Relaxed structures: amorphous La80Zr20 oxide

A learned potential made each cell by melting and quenching, and DFT then relaxed it at 0 K.

A cell of the glass, with its volume free (La30O59Zr7), relaxed in r2SCAN+rVV10:
96
Lattice="11.6155 0 0 0 11.6155 0 0 0 11.6155" pbc="T T T"
La 8.414 1.375 0.032
O 3.235 7.174 0.03
O 10.601 5.659 0.236
O 2.666 11.181 0.214
O 9.127 7.907 0.291
O 5.739 9.425 0.282
O 1.71 2.43 0.665
O 8.042 3.682 0.74
La 0.386 0.27 0.76
O 6.591 6.405 0.759
O 9.66 11.108 0.852
O 4.314 2.321 1.041
La 11.372 3.694 1.081
Zr 10.978 7.463 1.147
La 5.672 4.212 1.393
O 0.842 8.935 1.554
La 5.422 0.081 1.92
La 7.689 7.916 2.125
La 3.835 8.096 2.213
O 7.397 1.294 2.273
O 10.322 1.953 2.426
Zr 2.781 2.459 2.42
O 3.453 4.755 2.593
O 0.083 6.034 2.72
O 1.639 0.823 2.989
O 10.039 8.186 2.956
O 7.116 10.112 3.022
O 8.551 5.87 3.1
La 8.47 3.401 3.187
La 9.031 11.415 3.154
O 1.173 3.501 3.29
O 4.188 10.061 3.299
O 5.637 7.379 3.516
O 4.263 1.585 3.618
Zr 1.86 5.439 3.645
O 6.253 3.865 3.839
O 2.387 7.417 3.823
La 0.54 9.255 3.85
Zr 10.089 6.275 4.276
O 10.975 11.181 4.466
La 11.463 1.892 4.605
O 10.23 4.26 4.694
La 6.041 9.326 4.84
La 2.988 11.585 4.751
O 8.566 1.665 5.043
La 5.092 5.478 5.086
O 11.4 7.672 5.309
La 6.008 2.008 5.359
O 2.416 5.259 5.543
O 5.228 11.353 5.848
O 2.043 9.798 5.926
O 1.617 1.372 6.105
O 9.205 6.531 6.132
O 8.132 9.287 6.24
O 4.572 3.462 6.438
O 4.904 7.705 6.449
O 6.799 5.066 6.657
La 2.086 7.459 6.696
La 9.107 3.854 6.914
Zr 10.1 8.357 6.892
La 2.268 3.435 7.249
La 8.527 0.161 7.27
O 7.218 2.23 7.546
La 7.178 7.235 7.493
O 11.546 4.034 7.626
La 4.349 9.892 7.607
O 10.257 1.552 7.753
O 10.277 10.237 7.754
O 0.205 7.908 7.86
La 0.775 11.196 7.859
La 5.817 3.841 8.526
O 2.202 5.93 8.637
O 2.461 9.497 8.624
O 9.294 7.645 8.667
O 1.316 1.599 9.02
O 5.999 8.935 9.029
O 3.611 3.25 9.142
O 9.415 4.147 9.249
La 11.358 6.052 9.202
O 4.728 11.447 9.218
Zr 11.217 2.667 9.253
O 6.793 5.971 9.328
O 8.07 11.164 9.695
La 9.849 9.55 10.229
Zr 6.206 10.62 10.292
O 0.209 10.706 10.26
O 0.587 4.135 10.373
La 3.453 1.343 10.595
La 2.75 4.931 10.647
La 5.366 7.245 10.669
O 0.008 7.867 10.824
La 1.946 9.135 10.843
O 5.009 4.747 10.889
La 8.447 5.536 10.979
O 10.627 1.969 11.106
O 6.096 0.703 11.383

A cell of the glass, with its volume free (La30O59Zr7), relaxed in r2SCAN+rVV10:
96
Lattice="11.5165 0 0 0 11.5165 0 0 0 11.5165" pbc="T T T"
O 3.105 2.277 0.182
La 8.502 4.243 0.179
O 1.2 0.26 0.36
Zr 5.41 10.406 0.44
O 10.887 5.133 0.571
O 9.103 2.055 0.661
La 11.088 10.18 0.771
La 5.386 2.249 1.011
O 4.646 4.569 0.976
O 7.743 6.317 1.054
O 6.889 0.21 1.297
La 5.469 6.698 1.426
La 1.25 7.118 1.52
O 9.31 8.619 1.492
O 3.991 11.425 1.479
O 11.514 2.307 1.845
O 1.934 4.493 1.862
O 5.76 9.046 1.961
La 2.125 1.305 2.431
Zr 11.438 4.219 2.405
O 1.078 9.342 2.445
O 3.32 7.127 2.597
O 9.328 4.222 2.654
O 9.898 11.108 2.671
La 7.839 10.067 2.799
La 9.032 1.794 2.931
La 9.125 6.674 2.947
O 4.067 2.55 3.127
O 6.791 2.656 3.147
O 11.438 6.228 3.245
La 3.427 9.595 3.281
La 3.627 4.808 3.614
O 6.028 5.868 3.778
O 0.705 0.579 4.22
Zr 5.488 1.518 4.332
O 0.281 3.52 4.328
O 3.971 0.151 4.445
O 7.197 0.265 4.405
La 11.321 9.895 4.55
O 8.502 8.892 4.718
O 9.222 5.999 5.126
O 4.472 8.694 5.082
La 7.513 4.234 5.215
O 1.952 9.694 5.324
La 6.357 7.654 5.351
Zr 11.494 1.865 5.59
O 2.548 5.356 5.634
La 0.06 5.573 5.577
O 9.488 2.804 5.718
O 5.506 2.701 5.882
O 10.42 0.041 6.132
O 1.856 2.104 6.25
La 2.842 7.658 6.348
O 11.44 7.87 6.314
La 7.996 10.944 6.418
La 2.938 11.503 6.553
O 7.114 6.026 6.709
La 9.157 7.396 7.117
O 7.281 8.892 7.323
O 5.753 11.413 7.312
O 10.567 4.965 7.597
O 7.476 3.636 7.709
O 4.783 7.182 7.72
O 11.185 2.064 7.79
La 2.415 3.689 7.844
Zr 9.449 3.234 7.872
O 3.086 9.424 8.122
O 9.966 9.692 8.104
Zr 10.55 0.135 8.309
O 8.573 1.062 8.269
O 3.487 1.69 8.423
La 5.788 1.978 8.367
O 1.649 6.638 8.382
La 0.623 8.867 8.539
La 5.522 9.529 8.631
O 0.999 11.204 8.612
La 6.333 5.564 8.779
O 8.762 6.418 9.376
O 4.039 4.618 9.507
La 3.511 7.334 9.744
La 11.375 5.664 9.827
O 9.833 3.547 9.86
O 1.337 3.76 9.981
La 2.901 0.218 10.303
O 10.237 0.105 10.378
O 5.319 0.466 10.416
O 5.902 7.171 10.496
O 6.791 2.942 10.63
O 7.041 9.913 10.614
La 7.957 0.712 10.671
O 0.023 8.212 10.75
O 3.965 9.482 10.841
La 8.292 7.987 10.944
La 11.375 2.138 11.069
O 2.235 6.181 11.201
Zr 2.972 4.263 11.312

A cell of the glass, with its volume free (La30O59Zr7), relaxed in r2SCAN+rVV10:
96
Lattice="11.5478 0 0 0 11.5478 0 0 0 11.5478" pbc="T T T"
O 0.747 9.544 0.046
O 5.509 1.469 0.277
O 8.5 3.028 0.311
Zr 3.473 1.773 0.666
O 11.157 4.664 0.656
O 1.582 1.073 0.809
O 4.202 6.64 0.839
O 6.087 4.428 1.041
La 6.538 7.024 0.981
Zr 10.335 9.558 1.035
O 3.11 3.654 1.174
La 2.103 7.875 1.294
La 5.359 10.553 1.524
La 11.194 2.473 1.579
O 8.561 5.911 1.719
O 10.759 11.385 1.86
O 3.783 0.715 2.407
La 10.777 6.152 2.396
O 8.882 9.188 2.408
O 0.143 8.568 2.516
La 1.566 11.162 2.638
La 7.699 3.888 2.655
La 4.273 5.056 2.692
O 5.904 8.593 2.722
O 3.25 9.338 2.685
O 6.626 0.228 2.928
O 9.271 2.142 3.026
O 1.779 6.264 3.106
O 0.993 1.778 3.647
O 11.049 4.231 3.616
O 6.391 5.991 3.593
La 8.8 11.421 3.555
O 5.642 3.517 3.978
La 7.954 7.927 4.082
Zr 4.504 8.703 4.294
La 5.148 1.307 4.406
La 1.562 4.31 4.649
O 10.093 7.039 4.678
La 0.732 8.107 4.743
O 4.602 10.527 5.071
O 1.404 10.669 5.136
La 9.84 2.759 5.166
O 4.013 5.466 5.233
O 10.629 0.591 5.391
O 8.005 4.197 5.398
O 8.598 9.794 5.411
O 2.997 2.147 5.527
Zr 6.114 5.113 5.482
O 6.041 8.251 5.48
O 7.448 0.956 5.577
Zr 1.133 1.138 5.606
O 2.966 8.255 5.584
O 0.873 6.161 6.105
O 0.371 3.046 6.25
La 6.586 10.319 6.554
La 9.675 6.254 6.863
La 3.023 10.314 6.958
O 7.141 6.189 7.057
O 5.592 3.994 7.178
La 2.918 6.458 7.172
La 10.026 10.73 7.155
O 5.214 0.876 7.509
La 7.354 2.28 7.487
O 1.7 0.733 7.641
La 3.629 2.59 7.819
O 9.657 1.886 7.937
O 9.924 8.239 7.903
O 4.938 9.697 8.325
O 2.177 8.703 8.364
O 7.99 10.759 8.433
O 2.259 4.4 8.495
La 0.055 3.278 8.586
Zr 6.296 5.431 8.78
O 10.591 5.369 8.836
O 4.483 6.421 8.997
O 10.987 10.591 9.256
O 7.72 4.098 9.385
La 0.172 8.144 9.589
La 5.378 0.045 9.747
O 7.116 1.539 9.722
O 5.136 3.957 9.883
La 8.188 8.86 9.864
O 3.271 1.694 10.106
La 4.033 8.461 10.073
La 1.363 0.031 10.231
La 9.306 0.844 10.221
O 7.255 6.622 10.206
O 11.334 1.93 10.469
La 3.137 4.971 10.645
O 1.989 6.99 10.642
La 9.339 5.224 10.859
Zr 6.61 3.067 11.049
O 3.616 10.613 11.131
O 6.136 9.153 11.175
O 9.978 7.803 11.255
O 8.918 10.431 11.366
